Relaxed structures: Ba2TeH2

In Ba2TeH2, a fraction x of the Te atoms was replaced by Se. Every composition used one cell of 10 atoms with 2 of these sites, and the atoms and the lattice relaxed.

Ba2TeH2 (I4/mmm), relaxed in r2SCAN (our DFT code):
{"group": "I4/mmm", "cell": {"a": 4.404, "c": 13.926}, "sites": [["Ba", "4e", 0, 0, 0.3583], ["H", "4d", 0, 0.5, 0.25], ["Te", "2a", 0, 0, 0]]}

Ba2TeH2 (started in I4/mmm), relaxed in SCAN+rVV10 (VASP):
{"group": "Fmmm", "cell": {"a": 6.2, "b": 6.206, "c": 13.783}, "sites": [["Ba", "8i", 0, 0, 0.3583], ["H", "8f", 0.25, 0.25, 0.25], ["Te", "4a", 0, 0, 0]]}

Ba4TeSeH4 (Cmmm), relaxed in SCAN+rVV10 (VASP):
{"group": "Cmmm", "cell": {"a": 6.065, "b": 13.769, "c": 6.066}, "sites": [["Ba", "4i", 0, 0.362, 0], ["Ba", "4j", 0, 0.1383, 0.5], ["H", "8m", 0.25, 0.25, 0.2496], ["Se", "2a", 0, 0, 0], ["Te", "2c", 0, 0.5, 0.5]]}

Ba2SeH2 (Fmmm), relaxed in r2SCAN (our DFT code):
{"group": "Fmmm", "cell": {"a": 5.936, "b": 5.937, "c": 13.815}, "sites": [["Ba", "8i", 0, 0, 0.3659], ["H", "8f", 0.25, 0.25, 0.25], ["Se", "4a", 0, 0, 0]]}

Ba2SeH2 (started in Fmmm), relaxed in PBEsol (our DFT code):
{"group": "I4/mmm", "cell": {"a": 4.128, "c": 13.595}, "sites": [["Ba", "4e", 0, 0, 0.3667], ["H", "4d", 0, 0.5, 0.25], ["Se", "2a", 0, 0, 0]]}
